Relaxed surfaces of Cu3Au4 (I4/mmm)

Miller indices refer to the conventional cell with roughly a = 3.1 Å, c = 23.3 Å. A slab's termination, or an adsorbate's site, needn't be the most stable one. Unless it was free, the lattice is the bulk crystal's, which may come from another functional.

A (107) slab (16 Au and 12 Cu atoms), relaxed in r2SCAN:
28
Lattice="2.9717 0 0 -1.4859 15.7726 0 0 0 21.2947" pbc="T T F"
Au 0.004 1.805 7.206
Cu 1.49 12.895 7.212
Au 0.005 15.12 7.183
Cu 0.003 10.871 7.293
Cu 1.49 3.989 7.37
Au 0.004 6.224 7.367
Au 1.489 8.701 7.443
Cu 1.488 10.984 9.217
Au 0.002 13.185 9.343
Cu 1.488 2.122 9.382
Au 0.002 4.324 9.533
Cu 0.001 9.025 9.634
Au 1.488 15.705 9.695
Au 1.487 6.847 9.877
Au -0.001 11.075 11.418
Au -0.002 2.218 11.6
Cu 1.484 8.897 11.661
Au 1.484 13.599 11.762
Cu 1.484 0.028 11.913
Au 1.483 4.738 11.952
Cu -0.002 6.938 12.078
Au -0.003 9.221 13.851
Au 1.481 11.698 13.928
Cu -0.004 13.933 13.925
Cu 1.483 7.051 14.002
Au -0.004 0.345 14.089
Au 1.48 2.802 14.112
Cu -0.004 5.028 14.083

A (107) slab with H added as an adsorbate (48 Au, 36 Cu and 1 H atoms), relaxed in r2SCAN with the first 42 atoms held:
85
Lattice="8.9152 0 0 -1.4859 15.7726 0 0 0 21.2947" pbc="T T F"
Au 0.005 15.12 5.933
Au 2.977 15.12 5.933
Au 5.949 15.12 5.933
Au 0.004 1.805 5.956
Au 2.976 1.805 5.956
Au 5.947 1.805 5.956
Cu 0.003 10.871 6.043
Cu 2.975 10.871 6.043
Cu 5.947 10.871 6.043
Cu 1.49 12.895 5.962
Cu 4.462 12.895 5.962
Cu 7.433 12.895 5.962
Cu 1.49 3.989 6.12
Cu 4.462 3.989 6.12
Cu 7.434 3.989 6.12
Au 0.004 6.224 6.117
Au 2.976 6.224 6.117
Au 5.948 6.224 6.117
Au 1.489 8.701 6.193
Au 4.461 8.701 6.193
Au 7.433 8.701 6.193
Cu 1.488 10.984 7.967
Cu 4.459 10.984 7.967
Cu 7.431 10.984 7.967
Cu 1.488 2.122 8.132
Cu 4.46 2.122 8.132
Cu 7.431 2.122 8.132
Au 0.002 13.185 8.093
Au 2.974 13.185 8.093
Au 5.946 13.185 8.093
Au 0.002 4.324 8.283
Au 2.974 4.324 8.283
Au 5.946 4.324 8.283
Cu 0.001 9.025 8.384
Cu 2.973 9.025 8.384
Cu 5.945 9.025 8.384
Au 1.488 15.705 8.445
Au 4.459 15.705 8.445
Au 7.431 15.705 8.445
Au 1.487 6.847 8.627
Au 4.459 6.847 8.627
Au 7.431 6.847 8.627
Au -0.007 11.096 10.163
Au 2.978 11.09 10.16
Au 5.946 11.068 10.164
Au -0.015 2.218 10.338
Au 2.987 2.216 10.34
Au 5.944 2.261 10.347
Cu 1.484 8.937 10.394
Cu 4.449 8.9 10.397
Cu 7.44 8.902 10.397
Au 1.494 13.615 10.523
Au 4.463 13.591 10.501
Au 7.419 13.615 10.519
Cu 1.483 0.035 10.669
Cu 4.487 0.037 10.658
Cu 7.405 0.041 10.659
Au 1.488 4.712 10.661
Au 4.407 4.792 10.765
Au 7.482 4.788 10.763
Cu 5.949 6.947 10.792
Cu 0.062 6.967 10.822
Cu 2.908 6.968 10.826
Au -0.002 9.184 12.575
Au 2.97 9.173 12.575
Au 5.942 9.164 12.57
Cu 4.46 6.989 12.701
Cu 7.433 6.993 12.704
Au 4.457 11.642 12.66
Au 1.489 11.663 12.652
Au 7.419 11.659 12.652
Cu -0.009 13.877 12.675
Cu 3.016 13.88 12.678
Cu 5.904 13.878 12.684
Au 2.999 0.26 12.826
Au 5.944 0.328 12.849
Au 8.887 0.263 12.834
Au 1.482 2.668 12.785
Au 4.439 2.78 12.831
Au 7.448 2.779 12.835
Cu 5.947 4.974 12.843
Cu 0.088 4.981 12.911
Cu 2.877 4.985 12.905
Cu 1.479 7.042 12.868
H 1.48 5.613 13.761

A (107) slab with H added as an adsorbate (48 Au, 36 Cu and 1 H atoms), relaxed in r2SCAN with the first 42 atoms held:
85
Lattice="8.9152 0 0 -1.4859 15.7726 0 0 0 21.2947" pbc="T T F"
Au 0.005 15.12 5.933
Au 2.977 15.12 5.933
Au 5.949 15.12 5.933
Au 0.004 1.805 5.956
Au 2.976 1.805 5.956
Au 5.947 1.805 5.956
Cu 0.003 10.871 6.043
Cu 2.975 10.871 6.043
Cu 5.947 10.871 6.043
Cu 1.49 12.895 5.962
Cu 4.462 12.895 5.962
Cu 7.433 12.895 5.962
Cu 1.49 3.989 6.12
Cu 4.462 3.989 6.12
Cu 7.434 3.989 6.12
Au 0.004 6.224 6.117
Au 2.976 6.224 6.117
Au 5.948 6.224 6.117
Au 1.489 8.701 6.193
Au 4.461 8.701 6.193
Au 7.433 8.701 6.193
Cu 1.488 10.984 7.967
Cu 4.459 10.984 7.967
Cu 7.431 10.984 7.967
Cu 1.488 2.122 8.132
Cu 4.46 2.122 8.132
Cu 7.431 2.122 8.132
Au 0.002 13.185 8.093
Au 2.974 13.185 8.093
Au 5.946 13.185 8.093
Au 0.002 4.324 8.283
Au 2.974 4.324 8.283
Au 5.946 4.324 8.283
Cu 0.001 9.025 8.384
Cu 2.973 9.025 8.384
Cu 5.945 9.025 8.384
Au 1.488 15.705 8.445
Au 4.459 15.705 8.445
Au 7.431 15.705 8.445
Au 1.487 6.847 8.627
Au 4.459 6.847 8.627
Au 7.431 6.847 8.627
Au 0 11.109 10.159
Au 2.984 11.073 10.162
Au 5.934 11.076 10.163
Au 0 2.225 10.346
Au 2.976 2.232 10.346
Au 5.943 2.237 10.346
Cu 1.48 8.933 10.384
Cu 4.458 8.876 10.408
Cu 7.436 8.932 10.386
Au 1.497 13.607 10.515
Au 4.457 13.601 10.504
Au 7.423 13.613 10.518
Cu 1.491 0.036 10.663
Cu 4.465 0.039 10.661
Cu 7.421 0.039 10.662
Au 1.46 4.755 10.725
Au 4.458 4.793 10.689
Au 7.463 4.757 10.73
Cu 0.003 6.994 10.77
Cu 2.896 6.954 10.861
Cu 6.021 6.952 10.863
Au 5.963 9.15 12.576
Au 2.949 9.153 12.575
Au 0.001 9.26 12.55
Cu 4.454 7.005 12.714
Au 4.456 11.632 12.654
Au 1.508 11.681 12.664
Au 7.404 11.683 12.656
Cu 0.008 13.892 12.671
Cu 2.997 13.892 12.677
Cu 5.909 13.892 12.676
Au -0.003 0.288 12.833
Au 2.978 0.296 12.831
Au 5.944 0.311 12.841
Au 1.488 2.752 12.827
Au 4.458 2.769 12.824
Au 7.426 2.766 12.836
Cu 2.986 4.986 12.821
Cu 5.926 4.99 12.82
Cu 1.399 7.002 12.824
Cu 7.525 6.998 12.818
Cu 0.008 4.944 12.949
H 0.007 6.426 13.728

A (107) slab with O2H added as an adsorbate (48 Au, 36 Cu, 1 H and 2 O atoms), relaxed in r2SCAN with the first 42 atoms held:
87
Lattice="8.9152 0 0 -1.4859 15.7726 0 0 0 21.2947" pbc="T T F"
Au 0.005 15.12 5.933
Au 2.977 15.12 5.933
Au 5.949 15.12 5.933
Au 0.004 1.805 5.956
Au 2.976 1.805 5.956
Au 5.947 1.805 5.956
Cu 0.003 10.871 6.043
Cu 2.975 10.871 6.043
Cu 5.947 10.871 6.043
Cu 1.49 12.895 5.962
Cu 4.462 12.895 5.962
Cu 7.433 12.895 5.962
Cu 1.49 3.989 6.12
Cu 4.462 3.989 6.12
Cu 7.434 3.989 6.12
Au 0.004 6.224 6.117
Au 2.976 6.224 6.117
Au 5.948 6.224 6.117
Au 1.489 8.701 6.193
Au 4.461 8.701 6.193
Au 7.433 8.701 6.193
Cu 1.488 10.984 7.967
Cu 4.459 10.984 7.967
Cu 7.431 10.984 7.967
Cu 1.488 2.122 8.132
Cu 4.46 2.122 8.132
Cu 7.431 2.122 8.132
Au 0.002 13.185 8.093
Au 2.974 13.185 8.093
Au 5.946 13.185 8.093
Au 0.002 4.324 8.283
Au 2.974 4.324 8.283
Au 5.946 4.324 8.283
Cu 0.001 9.025 8.384
Cu 2.973 9.025 8.384
Cu 5.945 9.025 8.384
Au 1.488 15.705 8.445
Au 4.459 15.705 8.445
Au 7.431 15.705 8.445
Au 1.487 6.847 8.627
Au 4.459 6.847 8.627
Au 7.431 6.847 8.627
Au 0 11.079 10.157
Au 2.972 11.082 10.158
Au 5.945 11.097 10.162
Au -0.001 2.245 10.326
Au 2.973 2.243 10.335
Au 5.95 2.237 10.334
Cu 1.487 8.904 10.416
Cu 4.479 8.912 10.397
Cu 7.404 8.908 10.4
Au 1.487 13.61 10.507
Au 4.456 13.616 10.509
Au 7.434 13.618 10.511
Cu 1.488 0.048 10.665
Cu 4.459 0.048 10.662
Cu 7.433 0.048 10.658
Au 4.42 4.754 10.715
Au 7.479 4.762 10.729
Au 1.494 4.806 10.844
Cu 5.94 6.923 10.756
Cu 0.002 6.981 10.847
Cu 2.974 6.976 10.841
Au -0.034 9.228 12.559
Au 2.995 9.231 12.566
Au 5.934 9.299 12.598
Cu 4.551 7.092 12.712
Cu 7.298 7.101 12.708
Au 1.48 11.683 12.661
Au 4.437 11.711 12.664
Au 7.44 11.713 12.666
Cu 0.011 13.907 12.677
Cu 2.964 13.907 12.675
Cu 5.939 13.896 12.677
Au -0.011 0.283 12.846
Au 2.981 0.295 12.842
Au 5.956 0.288 12.842
Au 1.468 2.703 12.753
Au 4.499 2.717 12.824
Au 7.426 2.75 12.837
Cu 5.944 4.993 12.823
Cu 1.523 7.106 12.797
Cu 3.195 4.987 12.946
Cu -0.183 5.036 12.967
O 0.923 5.985 14.289
O 2.171 5.246 14.714
H 1.794 4.417 15.051

A (107) slab with O2H added as an adsorbate (48 Au, 36 Cu, 1 H and 2 O atoms), relaxed in r2SCAN with the first 42 atoms held:
87
Lattice="8.9152 0 0 -1.4859 15.7726 0 0 0 21.2947" pbc="T T F"
Au 0.005 15.12 5.933
Au 2.977 15.12 5.933
Au 5.949 15.12 5.933
Au 0.004 1.805 5.956
Au 2.976 1.805 5.956
Au 5.947 1.805 5.956
Cu 0.003 10.871 6.043
Cu 2.975 10.871 6.043
Cu 5.947 10.871 6.043
Cu 1.49 12.895 5.962
Cu 4.462 12.895 5.962
Cu 7.433 12.895 5.962
Cu 1.49 3.989 6.12
Cu 4.462 3.989 6.12
Cu 7.434 3.989 6.12
Au 0.004 6.224 6.117
Au 2.976 6.224 6.117
Au 5.948 6.224 6.117
Au 1.489 8.701 6.193
Au 4.461 8.701 6.193
Au 7.433 8.701 6.193
Cu 1.488 10.984 7.967
Cu 4.459 10.984 7.967
Cu 7.431 10.984 7.967
Cu 1.488 2.122 8.132
Cu 4.46 2.122 8.132
Cu 7.431 2.122 8.132
Au 0.002 13.185 8.093
Au 2.974 13.185 8.093
Au 5.946 13.185 8.093
Au 0.002 4.324 8.283
Au 2.974 4.324 8.283
Au 5.946 4.324 8.283
Cu 0.001 9.025 8.384
Cu 2.973 9.025 8.384
Cu 5.945 9.025 8.384
Au 1.488 15.705 8.445
Au 4.459 15.705 8.445
Au 7.431 15.705 8.445
Au 1.487 6.847 8.627
Au 4.459 6.847 8.627
Au 7.431 6.847 8.627
Au 0.001 11.082 10.159
Au 2.97 11.085 10.16
Au 5.948 11.087 10.162
Au -0.008 2.236 10.329
Au 2.981 2.239 10.33
Au 5.944 2.238 10.338
Cu 1.486 8.911 10.412
Cu 4.467 8.913 10.392
Cu 7.423 8.907 10.394
Au 1.486 13.61 10.514
Au 4.458 13.607 10.51
Au 7.432 13.618 10.515
Cu 1.492 0.049 10.666
Cu 4.462 0.041 10.659
Cu 7.422 0.044 10.657
Au 4.423 4.762 10.736
Au 7.466 4.765 10.737
Au 1.487 4.775 10.801
Cu 5.942 6.941 10.761
Cu 0.019 6.968 10.848
Cu 2.962 6.97 10.831
Au -0.022 9.189 12.574
Au 3 9.202 12.571
Au 5.943 9.235 12.588
Au 1.484 2.653 12.74
Cu 4.54 7.037 12.71
Cu 7.333 7.035 12.712
Au 1.481 11.655 12.66
Au 4.451 11.673 12.659
Au 7.439 11.672 12.659
Cu 0.006 13.873 12.685
Cu 2.974 13.869 12.682
Cu 5.937 13.867 12.682
Au -0.016 0.251 12.84
Au 2.991 0.255 12.845
Au 5.944 0.269 12.844
Au 4.471 2.715 12.841
Au 7.416 2.716 12.84
Cu 5.942 4.95 12.848
Cu 1.512 7.081 12.805
Cu -0.153 4.974 12.953
Cu 3.123 4.967 12.953
O 1.486 5.503 14.021
O 1.496 5.794 15.481
H 1.517 4.89 15.827

A (107) slab with O2H added as an adsorbate (48 Au, 36 Cu, 1 H and 2 O atoms), relaxed in r2SCAN with the first 42 atoms held:
87
Lattice="8.9152 0 0 -1.4859 15.7726 0 0 0 21.2947" pbc="T T F"
Au 0.005 15.12 5.933
Au 2.977 15.12 5.933
Au 5.949 15.12 5.933
Au 0.004 1.805 5.956
Au 2.976 1.805 5.956
Au 5.947 1.805 5.956
Cu 0.003 10.871 6.043
Cu 2.975 10.871 6.043
Cu 5.947 10.871 6.043
Cu 1.49 12.895 5.962
Cu 4.462 12.895 5.962
Cu 7.433 12.895 5.962
Cu 1.49 3.989 6.12
Cu 4.462 3.989 6.12
Cu 7.434 3.989 6.12
Au 0.004 6.224 6.117
Au 2.976 6.224 6.117
Au 5.948 6.224 6.117
Au 1.489 8.701 6.193
Au 4.461 8.701 6.193
Au 7.433 8.701 6.193
Cu 1.488 10.984 7.967
Cu 4.459 10.984 7.967
Cu 7.431 10.984 7.967
Cu 1.488 2.122 8.132
Cu 4.46 2.122 8.132
Cu 7.431 2.122 8.132
Au 0.002 13.185 8.093
Au 2.974 13.185 8.093
Au 5.946 13.185 8.093
Au 0.002 4.324 8.283
Au 2.974 4.324 8.283
Au 5.946 4.324 8.283
Cu 0.001 9.025 8.384
Cu 2.973 9.025 8.384
Cu 5.945 9.025 8.384
Au 1.488 15.705 8.445
Au 4.459 15.705 8.445
Au 7.431 15.705 8.445
Au 1.487 6.847 8.627
Au 4.459 6.847 8.627
Au 7.431 6.847 8.627
Au 0 11.091 10.153
Au 2.979 11.085 10.161
Au 5.938 11.084 10.16
Au 0.002 2.248 10.344
Au 2.97 2.235 10.334
Au 5.945 2.233 10.334
Cu 1.501 8.922 10.381
Cu 4.457 8.9 10.39
Cu 7.414 8.922 10.38
Au 1.486 13.604 10.516
Au 4.459 13.61 10.514
Au 7.429 13.603 10.512
Cu 1.483 0.042 10.66
Cu 4.455 0.042 10.658
Cu 7.437 0.045 10.658
Au 4.459 4.759 10.661
Au 1.451 4.787 10.791
Au 7.466 4.784 10.791
Cu 0.001 7.001 10.84
Cu 2.945 6.954 10.835
Cu 5.974 6.953 10.838
Au 0 9.193 12.509
Au 2.975 9.168 12.581
Au 5.938 9.164 12.581
Cu 4.456 6.982 12.744
Au 1.488 11.638 12.663
Au 4.458 11.627 12.655
Au 7.419 11.635 12.66
Cu -0.008 13.838 12.683
Cu 2.974 13.828 12.684
Cu 5.947 13.838 12.682
Au 0.002 0.24 12.842
Au 2.973 0.217 12.839
Au 5.942 0.217 12.835
Au 1.526 2.667 12.815
Au 4.458 2.66 12.836
Au 7.385 2.669 12.815
Cu 3.077 4.893 12.835
Cu 5.84 4.896 12.836
Cu 1.596 6.959 12.837
Cu 7.324 6.96 12.839
Cu -0.003 4.759 13.008
O 0.003 6.462 13.996
O 0.001 6.372 15.485
H 0.017 7.314 15.705
